Relaxed structures from a DFT study of interstitial F at the coincidence interface of Si-terminated CoSi2(111) with two sheets of graphene

They can include metastable forms and reference structures, such as a clean host or a free molecule. Learned potentials proposed many of the starting structures, and made any amorphous part.

A slab (C84Co36Si72), relaxed in r2SCAN+rVV10 with the first 69 atoms held:
192
Lattice="5.6295 9.7506 0 -11.259 0 0 0 0 30.24" pbc="T T F"
C -9.938 0.454 9.83
C -2.432 0.453 9.834
C -4.844 0.918 9.834
C -1.091 0.918 9.83
C -7.257 1.382 9.833
C -3.504 1.382 9.837
C -9.669 1.847 9.827
C -5.916 1.847 9.832
C -8.33 2.31 9.832
C -0.823 2.311 9.827
C -3.235 2.775 9.834
C 0.517 2.775 9.83
C -5.648 3.239 9.827
C -1.894 3.239 9.832
C -8.061 3.704 9.834
C -4.308 3.704 9.83
C -6.72 4.168 9.83
C 0.786 4.169 9.834
C -1.627 4.632 9.833
C 2.126 4.632 9.837
C -4.04 5.097 9.827
C -0.287 5.098 9.832
C -6.452 5.561 9.827
C -2.7 5.56 9.832
C -5.112 6.025 9.83
C 2.394 6.025 9.834
C -0.019 6.489 9.827
C 3.735 6.489 9.832
C -2.432 6.954 9.834
C 1.321 6.954 9.83
C -4.844 7.419 9.834
C -1.091 7.419 9.83
C -3.504 7.883 9.837
C 4.002 7.883 9.833
C -5.916 8.348 9.832
C 1.59 8.347 9.827
C -0.823 8.812 9.827
C 2.929 8.811 9.832
C -3.236 9.276 9.834
C 0.517 9.275 9.83
C -1.895 9.74 9.832
C 5.611 9.74 9.827
Si -9.134 0.296 13.237
Si -5.378 0.299 13.237
Si -1.629 0.3 13.237
Si -3.504 3.547 13.237
Si 0.252 3.55 13.237
Si -7.258 3.551 13.237
Si -5.378 6.8 13.237
Si -1.629 6.801 13.237
Si 2.125 6.797 13.237
Co -9.133 2.464 13.892
Co -5.382 2.466 13.892
Co -1.626 2.467 13.892
Co -7.255 5.717 13.892
Co -3.503 5.714 13.892
Co 0.248 5.716 13.892
Co -5.382 8.966 13.892
Co -1.626 8.968 13.892
Co 2.126 8.964 13.892
Si -7.257 1.382 14.658
Si -3.504 1.382 14.655
Si 0.249 1.382 14.657
Si -5.38 4.632 14.657
Si -1.627 4.632 14.658
Si 2.126 4.632 14.655
Si -3.504 7.883 14.655
Si 0.249 7.883 14.657
Si 4.002 7.883 14.658
C -7.37 0.018 6.46
C -3.617 0.018 6.46
C -9.783 0.483 6.46
C -6.03 0.483 6.46
C -8.442 0.947 6.46
C -0.936 0.947 6.46
C -3.349 1.411 6.46
C 0.404 1.411 6.46
C -5.762 1.876 6.46
C -2.009 1.876 6.46
C -8.174 2.34 6.46
C -4.421 2.34 6.46
C -6.834 2.804 6.46
C 0.672 2.804 6.46
C -9.247 3.269 6.46
C -1.741 3.269 6.46
C -4.153 3.733 6.46
C -0.4 3.733 6.46
C -6.566 4.197 6.46
C -2.813 4.197 6.46
C -5.226 4.662 6.46
C 2.28 4.662 6.46
C -7.638 5.126 6.46
C -0.132 5.126 6.46
C -2.545 5.59 6.46
C 1.208 5.59 6.46
C -4.957 6.054 6.46
C -1.204 6.054 6.46
C -7.37 6.519 6.46
C -3.617 6.519 6.46
C -6.03 6.983 6.46
C 1.476 6.983 6.46
C -0.936 7.447 6.46
C 2.817 7.447 6.46
C -3.349 7.912 6.46
C 0.404 7.912 6.46
C -5.762 8.376 6.46
C -2.009 8.376 6.46
C -4.421 8.84 6.46
C 3.085 8.84 6.46
C 0.672 9.305 6.46
C 4.425 9.305 6.46
Si -9.134 2.463 16.178
Si -5.382 2.464 16.178
Si -1.628 2.464 16.178
Si -7.258 5.714 16.178
Si -3.505 5.714 16.178
Si 0.248 5.714 16.178
Si -5.382 8.964 16.178
Si -1.628 8.964 16.178
Si 2.125 8.964 16.178
Co -7.257 1.381 16.955
Co -3.504 1.381 16.953
Co 0.249 1.381 16.954
Co -5.381 4.631 16.954
Co -1.628 4.631 16.955
Co 2.125 4.631 16.953
Co -3.504 7.881 16.953
Co 0.249 7.881 16.954
Co 4.002 7.881 16.955
Si -9.134 0.297 17.687
Si -5.38 0.298 17.687
Si -1.628 0.298 17.687
Si -7.257 3.548 17.687
Si -3.504 3.547 17.687
Si 0.249 3.548 17.687
Si -5.38 6.798 17.687
Si -1.628 6.798 17.687
Si 2.125 6.798 17.687
Si -7.27 1.369 19.256
Si -3.517 1.369 19.255
Si 0.236 1.369 19.256
Si -5.394 4.619 19.256
Si -1.641 4.619 19.256
Si 2.112 4.619 19.255
Si -3.517 7.869 19.255
Si 0.236 7.869 19.256
Si 3.989 7.869 19.256
Co -9.147 0.285 19.988
Co -5.393 0.286 19.988
Co -1.641 0.286 19.988
Co -7.27 3.536 19.988
Co -3.517 3.536 19.988
Co 0.236 3.536 19.988
Co -5.393 6.786 19.988
Co -1.641 6.786 19.988
Co 2.112 6.786 19.988
Si -9.146 2.453 20.762
Si -5.393 2.453 20.762
Si -1.64 2.453 20.762
Si -7.269 5.703 20.762
Si -3.516 5.703 20.762
Si 0.237 5.703 20.762
Si -5.393 8.953 20.762
Si -1.64 8.953 20.762
Si 2.113 8.953 20.762
Si -9.147 0.285 22.29
Si -5.394 0.285 22.29
Si -1.641 0.285 22.29
Si -7.27 3.535 22.29
Si -3.517 3.535 22.29
Si 0.236 3.535 22.29
Si -5.394 6.785 22.29
Si -1.641 6.785 22.29
Si 2.112 6.785 22.29
Co -9.147 2.45 23.045
Co -5.394 2.45 23.045
Co -1.641 2.45 23.045
Co -7.271 5.701 23.045
Co -3.518 5.701 23.045
Co 0.235 5.701 23.045
Co -5.394 8.951 23.045
Co -1.641 8.951 23.045
Co 2.112 8.951 23.045
Si -7.271 1.367 23.7
Si -3.518 1.367 23.7
Si 0.235 1.367 23.7
Si -5.395 4.617 23.7
Si -1.642 4.617 23.7
Si 2.111 4.617 23.7
Si -3.518 7.867 23.7
Si 0.235 7.867 23.7
Si 3.988 7.867 23.7
